Relaxed structures: LaW on amorphous SiO2

The learned potential PET-MAD made the oxide and the electrode by melting and quenching. DFT then relaxed the atoms toward forces of 0.1 eV/Å.

A periodic stack of oxide and electrode (La23O68Si34W23), relaxed in r2SCAN:
148
Lattice="10.5 0 0 0 10.5 0 0 0 26.9049" pbc="T T T"
O 7.259 8.208 0.227
O 2.495 7.963 0.432
O 5.987 5.848 0.546
Si 3.742 8.924 0.832
Si 5.703 4.316 0.987
O 7.15 3.624 1.221
O 9.812 4.348 1.168
Si 6.367 7.279 1.212
Si 0.672 5.23 1.281
O 8.152 10.438 1.337
O 4.969 8.063 1.444
O 2.008 4.377 1.609
Si 8.577 3.695 2.002
O 3.369 10.012 1.953
O 3.064 2.097 2.231
O 4.653 4.262 2.235
O 9.03 2.198 2.377
O 0.458 6.342 2.434
Si 3.147 3.683 2.52
O 7.241 6.967 2.551
Si 8.554 0.687 2.705
Si 3.088 0.683 3.019
O 8.296 4.604 3.313
O 9.731 10.318 3.347
O 1.707 0.376 3.764
O 7.341 0.762 3.781
Si 7.873 6.094 3.777
Si 0.322 6.866 3.959
O 2.829 3.973 4.08
O 0.822 8.389 4.05
O 4.216 0.833 4.172
Si 0.49 9.954 4.274
O 9.236 6.77 4.365
O 5.28 8.199 4.61
O 6.69 5.93 4.891
O 1.328 5.999 4.9
Si 2.615 5.079 5.239
Si 7.353 0.814 5.413
O 4.007 5.92 5.381
Si 5.382 6.745 5.391
Si 4.49 1.038 5.747
O 0.226 10.223 5.835
O 6.008 1.641 5.887
O 8.738 1.4 5.955
Si 5.672 8.985 6.017
O 7.092 9.771 5.96
O 4.525 10.048 6.442
O 3.421 1.927 6.538
O 0.724 2.201 6.586
O 2.346 4.319 6.647
Si 10.119 0.918 6.84
O 5.707 7.54 6.838
Si 2.137 2.756 7.166
O 2.237 2.784 8.769
La 8.575 9.56 9.337
La 1.691 10.049 9.341
La 5.315 2.354 9.422
La 7.351 5.275 9.393
La 2.687 5.348 9.493
La 9.918 2.358 9.62
La 5.254 8.639 10.718
La 10.473 7.422 11.245
W 7.414 1.09 11.266
W 5.007 5.019 11.317
W 10.275 0.233 11.781
La 2.855 2.228 11.751
W 7.342 6.247 11.945
W 6.735 3.453 12.444
La 10.054 4.111 12.372
W 7.816 9.274 12.477
W 3.028 5.2 12.832
La 2.693 9.262 12.899
W 5.843 0.868 13.309
W 8.694 1.466 13.483
La 5.185 7.244 14.01
W 8.48 7.185 13.966
W 10.144 9.421 13.998
W 4.836 3.789 14.113
W 0.929 1.286 14.244
La 0.92 6.439 14.47
W 7.796 4.563 14.641
W 2.112 3.535 14.692
W 3.72 1.45 14.829
W 7.613 9.769 15.021
W 6.867 2.009 15.386
W 10.106 3.576 15.559
W 9.591 1.032 15.994
W 6.978 7.312 16.137
W 5.963 4.822 16.384
La 1.717 9.61 16.572
W 4.753 2.536 16.814
La 5.009 9.844 16.77
La 3.317 5.557 16.928
La 9.612 7.569 17.024
La 1.613 2.153 17.755
La 8.421 3.859 17.812
La 7.901 0.035 18.095
La 6.62 6.896 18.976
O 9.073 6.24 19.177
Si 0.119 9.391 19.361
La 5.281 2.45 19.692
La 2.953 9.031 20.173
O 0.554 7.884 20.313
Si 10.009 6.634 20.423
O 3.253 0.891 20.563
O 1.389 2.86 20.623
O 0.514 5.374 20.734
O 9.96 10.201 20.773
Si 2.287 1.751 21.483
Si 0.509 3.966 21.465
O 9.506 3.407 21.556
O 9.003 6.87 21.705
O 6.981 3.045 22.102
Si 10.254 0.137 22.276
O 1.211 0.905 22.379
O 3.254 2.724 22.411
Si 8.536 2.604 22.557
O 3.923 8.007 22.641
O 6.773 8.048 22.589
O 9.012 1.101 22.735
Si 7.989 6.99 22.93
O 1.138 4.091 22.973
O 3.441 5.38 22.979
O 7.208 5.592 23.172
Si 2.715 3.96 23.327
Si 5.405 8.304 23.401
O 10.261 9.474 23.411
Si 6.945 4.043 23.462
Si 3.624 6.772 23.766
O 8.335 3.358 24.016
O 5.424 9.762 24.059
O 5.607 3.803 24.284
O 8.77 7.495 24.258
O 5.082 7.078 24.471
Si 9.694 8.751 24.742
O 2.445 6.967 24.824
O 3.074 3.612 24.867
O 4.576 1.475 25.105
Si 4.554 3.068 25.271
Si 5.148 0.022 25.467
O 0.417 8.277 25.675
O 8.834 9.736 25.698
Si 1.588 7.298 26.167
O 6.507 0.164 26.303
O 4.103 9.673 26.345
O 4.927 3.488 26.757
O 0.932 5.952 26.763
Si 7.716 9.749 26.863

A periodic stack of oxide and electrode (La23O68Si34W23), relaxed in r2SCAN:
148
Lattice="10.5 0 0 0 10.5 0 0 0 27.7241" pbc="T T T"
O 4.756 1.785 0.406
Si 9.052 7.747 1.01
O 7.642 8.513 1.23
O 2.674 0.569 1.257
Si 6.136 9.068 1.327
O 9.315 6.309 1.74
O 10.142 8.732 1.656
Si 5.205 1.527 1.937
O 5.925 0.071 2.011
O 5.392 7.923 2.188
O 0.522 0.532 2.342
O 5.85 2.883 2.642
O 1.38 6.09 2.652
Si 2.068 0.977 2.757
Si 10.119 9.826 2.815
O 3.846 1.818 2.962
O 3.569 4.514 3.034
Si 10.291 5.848 2.97
O 10.158 4.272 3.295
O 8.615 10.307 3.259
O 1.496 2.346 3.54
Si 4.489 3.29 3.526
Si 2.615 5.716 3.648
Si 5.131 7.449 3.687
O 3.595 6.993 3.794
O 2.618 10.328 3.837
O 9.241 2.117 4.237
Si 0.118 2.987 4.172
O 0.254 9.222 4.178
O 6.102 6.291 4.335
O 9.81 6.707 4.257
Si 8.433 0.765 4.565
O 5.414 8.745 4.635
O 6.85 0.908 4.911
O 4.708 3.425 5.106
O 2.002 5.356 5.082
Si 2.909 10.263 5.409
O 4.128 0.841 5.696
O 0.53 3.313 5.713
Si 0.026 9.633 5.712
O 9.217 0.08 5.842
Si 6.559 6.242 5.918
Si 9.623 6.838 5.857
Si 5.744 0.832 6.112
O 8.026 6.851 6.141
Si 5.066 8.661 6.226
O 3.443 8.925 6.218
O 1.422 10.443 6.173
Si 1.208 4.711 6.427
O 6.447 4.748 6.498
O 10.274 8.226 6.468
Si 5.305 3.6 6.637
O 10.332 5.635 6.618
O 5.505 7.205 6.753
O 5.885 9.901 6.907
O 6.014 2.152 6.995
O 4.259 3.831 7.814
La 2.198 2.291 7.864
La 2.161 9.574 8.969
La 2.706 5.578 9.205
La 9.261 0.957 10.104
La 5.177 2.73 10.202
La 5.605 9.23 10.255
W 1.393 1.727 10.544
La 10.018 4.253 10.582
La 9.611 7.644 10.631
W 3.33 0.263 11.614
W 2.95 3.634 11.573
W 2.486 8.198 11.681
La 5.182 6.149 11.758
W 0.585 9.928 12.023
W 1.662 5.766 12.361
La 7.246 0.89 12.72
W 4.835 9.104 13.244
W 0.126 7.71 13.524
W 7.485 8.273 13.454
La 1.062 2.612 13.575
La 8.169 5.051 13.57
W 2.215 9.854 14.041
La 4.629 1.817 14.108
W 3.051 7.183 14.144
W 3.836 4.75 14.188
La 9.639 0.199 14.869
W 5.794 7.007 14.978
W 1.073 5.686 15.114
W 8.862 7.656 15.541
W 6.709 9.874 15.457
W 4.142 9.191 15.803
W 5.915 4.121 15.86
W 1.183 8.235 15.902
W 7.203 1.84 16.012
W 2.104 1.01 16.185
W 2.559 3.594 16.174
La 9.467 3.491 16.434
W 7.388 5.925 16.758
La 3.697 6.055 17.198
La 4.812 1.452 17.673
La 9.002 10.437 18.013
La 10.349 6.539 18.098
La 6.257 8.362 18.221
La 2.316 9.515 18.401
La 1.532 2.545 18.919
La 6.802 4.039 18.859
O 7.635 9.89 19.994
Si 0.035 9.107 20.557
O 0.039 0.274 21.03
O 6.731 7.697 21.008
O 1.52 8.698 21.267
Si 7.765 9.002 21.31
O 4.16 8.219 21.635
O 9.31 8.515 21.556
O 5.048 5.703 21.74
O 2.489 6.277 21.74
Si 5.478 7.28 21.941
Si 2.605 7.874 22.074
O 0.838 2.439 22.19
O 3.079 3.827 22.347
Si 0.29 0.916 22.474
Si 3.618 5.344 22.456
O 7.217 9.579 22.759
Si 1.717 3.415 23.146
O 1.3 0.114 23.524
O 5.901 7.485 23.49
O 9.556 0.811 23.586
O 0.885 4.745 23.595
O 2.449 8.016 23.689
O 3.774 5.799 24.02
Si 6.707 8.771 24.073
O 2.126 2.655 24.506
Si 0.11 0.115 24.678
Si 3.023 7.01 24.832
O 9.873 6.391 24.997
O 7.906 8.189 24.983
O 5.692 9.63 25.012
Si 0.61 5.34 25.099
O 10.287 9.145 25.262
O 1.845 6.25 25.646
Si 9.358 7.833 25.574
O 0.381 1.207 25.862
Si 1.3 2.561 25.901
O 3.896 7.89 25.869
O 0.482 3.985 26.039
Si 4.656 9.286 26.221
O 3.605 0.005 26.503
O 2.391 2.348 27.067
O 9.289 7.6 27.161
Si 3.325 1.152 27.628
O 5.5 9.097 27.582
